Relaxed structures: Pbca ZnAs(001) on Pbam PbZrO3(011)

2 cells of ZnAs(001) on 1 of PbZrO3(011), with [100] along [100]; the film is strained by +3.9% and −0.4% in the plane and −1.1% along its normal. The learned potential PET-MAD placed the film on the substrate, for up to three pairs of terminations. DFT then relaxed up to 6 Å on each side of the interface, with the rest of the substrate held and the rest of the film rigid, and the same atoms of each slab alone.

The interface (48 As, 72 O, 24 Pb, 48 Zn and 24 Zr atoms), relaxed in r2SCAN+rVV10:
216
Lattice="5.8805 0 0 0 14.369 0 0 0 56" pbc="T T F"
O 1.962 10.779 6.9
O 0.887 3.331 7.211
Pb 0.787 1.227 7.643
Pb 1.995 8.685 7.638
O 4.571 1.221 8.316
Zr 1.446 4.715 8.463
O 3.116 5.752 8.515
Zr 1.52 11.809 8.464
O 4.006 8.548 8.551
O 5.697 12.729 8.893
O 0.09 5.978 9.049
O 2.853 13.033 9.212
O 1.382 10.15 9.597
Zr 4.314 6.905 9.74
Pb 4.3 3.116 9.825
Zr 4.43 14.151 9.76
O 1.877 3.508 10.005
Pb 4.558 10.308 10.01
O 0.413 0.813 10.407
O 3.366 1.279 10.845
O 2.672 7.774 10.945
O 5.533 8.262 10.965
O 4.085 5.456 11.365
Zr 1.476 2.117 11.525
Zr 1.469 9.303 11.56
Pb 1.137 13.052 11.627
Pb 1.73 5.789 11.673
O 4.64 13.194 11.719
O 3.015 10.55 12.18
O 0.057 10.751 12.158
O 5.811 3.183 12.398
O 2.872 3.146 12.801
O 1.622 0.632 13.004
Pb 4.129 0.967 13.236
Zr 4.46 4.531 13.22
Pb 4.649 8.094 13.196
Zr 4.36 11.719 13.215
O 1.176 8.431 13.43
O 2.759 5.789 13.77
O 5.699 6.011 13.924
O 0.182 12.675 14.201
O 3.122 12.897 14.355
O 4.705 10.255 14.696
Pb 1.752 3.35 14.89
Zr 1.52 6.967 14.91
Pb 1.231 10.592 14.93
Zr 1.42 14.155 14.905
O 4.259 3.685 15.122
O 2.94 1.213 15.425
O 0 1.095 15.595
O 2.94 8.07 15.896
O 0 7.952 16.066
O 1.319 5.481 16.369
Zr 4.46 2.199 16.581
Pb 4.692 5.816 16.601
Zr 4.36 9.38 16.585
Pb 4.172 12.943 16.561
O 1.764 13.28 16.795
O 0.182 10.638 17.136
O 3.122 10.86 17.29
O 2.759 3.154 17.567
O 5.699 3.377 17.721
O 4.116 0.735 18.061
Pb 1.709 1.071 18.295
Zr 1.52 4.634 18.271
Pb 1.189 8.198 18.255
Zr 1.42 11.816 18.276
O 4.562 8.533 18.487
O 0 6.062 18.79
O 2.94 5.944 18.96
O 0 12.919 19.261
O 2.94 12.801 19.432
O 1.622 10.33 19.734
Pb 4.649 3.423 19.927
Zr 4.36 7.048 19.946
Pb 4.129 10.665 19.967
Zr 4.46 14.229 19.951
O 1.176 3.759 20.16
O 2.759 1.118 20.501
O 5.699 1.34 20.655
O 0.182 8.003 20.932
O 3.122 8.225 21.086
O 4.705 5.584 21.427
Zr 1.52 2.295 21.641
Zr 1.42 9.483 21.636
Pb 1.752 13.047 21.62
Pb 1.231 5.92 21.66
O 4.348 13.346 21.817
O 2.93 10.923 22.16
O 5.845 10.735 22.315
O 2.877 3.476 22.601
O 5.808 3.242 22.768
O 1.265 0.817 23.098
Pb 4.731 1.109 23.191
Pb 4.267 8.222 23.2
Zr 4.415 4.672 23.314
Zr 4.458 11.898 23.311
O 1.718 8.641 23.528
O 0.225 5.863 23.924
O 3.162 6.241 24.013
O 2.896 12.992 24.221
O 5.85 12.92 24.421
O 4.115 10.498 24.887
Zr 1.561 7.117 25.018
Zr 1.567 14.251 25.013
Pb 1.657 10.562 25.086
Pb 1.554 3.469 25.184
O 4.108 3.752 25.205
O 5.698 1.166 25.436
O 5.575 7.981 25.602
O 2.678 1.451 25.773
O 2.559 8.569 26.147
Zr 4.451 2.201 26.485
Zr 4.432 9.267 26.48
O 1.462 5.939 26.689
Pb 5.011 12.754 26.683
Pb 5 5.642 26.753
O 1.316 13.389 26.855
O 5.849 10.576 27.176
O 0.036 3.416 27.259
Zn 2.072 6.002 28.532
Zn 2.074 13.256 28.604
As 4.409 0.557 28.933
As 3.243 3.898 28.886
As 3.213 11.115 28.862
As 4.41 7.733 28.972
Zn 5.648 9.932 29.018
Zn 5.678 2.705 29.061
As 0.246 6.571 30.275
As 0.214 13.773 30.298
As 1.688 2.978 30.5
As 1.664 10.166 30.469
Zn 2.656 0.745 30.65
Zn 2.622 7.927 30.641
Zn 4.866 4.501 30.702
Zn 4.836 11.695 30.693
Zn 5.63 0.788 32.325
Zn 5.636 7.973 32.32
Zn 2.14 4.412 32.418
Zn 2.126 11.587 32.399
As 4.553 2.994 32.641
As 3.219 6.589 32.627
As 4.551 10.178 32.635
As 3.214 13.765 32.631
As 1.606 0.477 34.116
As 0.273 4.072 34.115
As 1.606 7.661 34.116
As 0.273 11.257 34.115
Zn 2.654 2.693 34.363
Zn 5.099 6.288 34.357
Zn 2.654 9.877 34.363
Zn 5.099 13.472 34.357
Zn 5.592 2.698 36.098
Zn 2.161 6.291 36.103
Zn 5.592 9.883 36.098
Zn 2.161 13.476 36.103
As 4.544 0.482 36.339
As 3.213 4.075 36.343
As 4.544 7.667 36.339
As 3.213 11.259 36.343
As 1.603 3.031 37.838
As 0.269 6.622 37.837
As 1.603 10.216 37.838
As 0.269 13.806 37.837
Zn 2.66 0.819 38.086
Zn 5.101 4.405 38.089
Zn 2.66 8.003 38.086
Zn 5.101 11.59 38.089
Zn 5.603 0.816 39.821
Zn 2.16 4.403 39.82
Zn 5.603 8.001 39.821
Zn 2.16 11.587 39.82
As 4.543 3.026 40.069
As 3.212 6.619 40.064
As 4.543 10.211 40.069
As 3.212 13.803 40.064
As 1.606 0.477 41.565
As 0.273 4.072 41.564
As 1.606 7.661 41.565
As 0.273 11.257 41.564
Zn 2.654 2.693 41.812
Zn 5.099 6.288 41.805
Zn 2.654 9.877 41.812
Zn 5.099 13.472 41.805
Zn 5.592 2.698 43.547
Zn 5.592 9.883 43.547
Zn 2.161 6.291 43.552
Zn 2.161 13.476 43.552
As 4.544 0.482 43.788
As 3.213 4.075 43.792
As 4.544 7.667 43.788
As 3.213 11.259 43.792
As 1.584 3.022 45.269
As 0.289 6.613 45.269
As 1.584 10.207 45.269
As 0.289 13.798 45.269
Zn 2.741 0.836 45.556
Zn 5.019 4.423 45.556
Zn 2.741 8.021 45.556
Zn 5.019 11.607 45.556
Zn 0.061 1.015 47.168
Zn 1.815 4.607 47.165
Zn 0.061 8.2 47.168
Zn 1.815 11.792 47.165
As 4.591 2.986 47.514
As 3.158 6.582 47.512
As 4.591 10.171 47.514
As 3.158 13.766 47.512
Zn 2.359 2.539 48.523
Zn 5.392 6.128 48.515
Zn 2.359 9.724 48.523
Zn 5.392 13.312 48.515
As 1.584 0.362 49.116
As 0.289 3.955 49.113
As 1.584 7.546 49.116
As 0.289 11.139 49.113

The strained slab of Pbca ZnAs(001) alone (48 As and 48 Zn atoms), relaxed in r2SCAN+rVV10:
96
Lattice="5.8805 0 0 0 14.369 0 0 0 33.6" pbc="T T F"
As 4.557 0.356 6.636
As 3.214 3.948 6.635
As 4.557 7.541 6.636
As 3.214 11.132 6.635
Zn 5.285 2.545 7.223
Zn 2.486 6.137 7.22
Zn 5.284 9.73 7.223
Zn 2.486 13.322 7.22
As 1.649 2.95 8.246
As 0.242 6.541 8.245
As 1.649 10.134 8.246
As 0.242 13.725 8.246
Zn 3.046 0.997 8.593
Zn 4.722 4.59 8.595
Zn 3.046 8.182 8.592
Zn 4.722 11.775 8.595
Zn 5.727 0.804 10.175
Zn 2.052 4.393 10.177
Zn 5.727 7.989 10.175
Zn 2.052 11.578 10.177
As 4.532 2.963 10.49
As 3.242 6.555 10.487
As 4.532 10.148 10.49
As 3.242 13.74 10.488
As 1.615 0.455 11.959
As 0.281 4.051 11.959
As 1.615 7.64 11.959
As 0.281 11.235 11.959
Zn 2.663 2.672 12.207
Zn 5.107 6.266 12.2
Zn 2.663 9.856 12.207
Zn 5.107 13.451 12.2
Zn 5.601 2.677 13.941
Zn 2.17 6.27 13.947
Zn 5.601 9.861 13.941
Zn 2.17 13.454 13.947
As 4.553 0.461 14.182
As 3.222 4.053 14.186
As 4.553 7.645 14.182
As 3.222 11.238 14.186
As 1.611 3.01 15.681
As 0.278 6.6 15.681
As 1.611 10.194 15.681
As 0.278 13.785 15.681
Zn 2.668 0.797 15.929
Zn 5.109 4.384 15.932
Zn 2.668 7.982 15.929
Zn 5.109 11.569 15.932
Zn 5.612 0.795 17.664
Zn 2.169 4.381 17.664
Zn 5.612 7.979 17.664
Zn 2.169 11.566 17.664
As 4.552 3.005 17.912
As 3.221 6.597 17.908
As 4.552 10.189 17.912
As 3.221 13.782 17.908
As 1.615 0.455 19.408
As 0.281 4.051 19.407
As 1.615 7.64 19.408
As 0.281 11.235 19.407
Zn 5.107 6.266 19.649
Zn 5.107 13.451 19.649
Zn 2.663 2.672 19.655
Zn 2.663 9.856 19.655
Zn 5.601 2.677 21.39
Zn 2.17 6.27 21.395
Zn 5.601 9.861 21.39
Zn 2.17 13.454 21.395
As 4.553 0.461 21.631
As 3.222 4.053 21.635
As 4.553 7.645 21.631
As 3.222 11.238 21.635
As 1.592 3.001 23.112
As 0.297 6.592 23.112
As 1.592 10.185 23.112
As 0.297 13.777 23.112
Zn 2.749 0.815 23.399
Zn 5.028 4.402 23.399
Zn 2.749 8 23.399
Zn 5.028 11.586 23.399
Zn 0.07 0.994 25.011
Zn 1.824 4.586 25.009
Zn 0.07 8.178 25.011
Zn 1.824 11.77 25.009
As 4.6 2.965 25.357
As 3.167 6.561 25.356
As 4.6 10.149 25.357
As 3.167 13.745 25.356
Zn 2.368 2.518 26.366
Zn 5.401 6.106 26.358
Zn 2.368 9.702 26.366
Zn 5.401 13.291 26.358
As 1.593 0.34 26.959
As 0.298 3.933 26.956
As 1.593 7.525 26.959
As 0.298 11.118 26.956
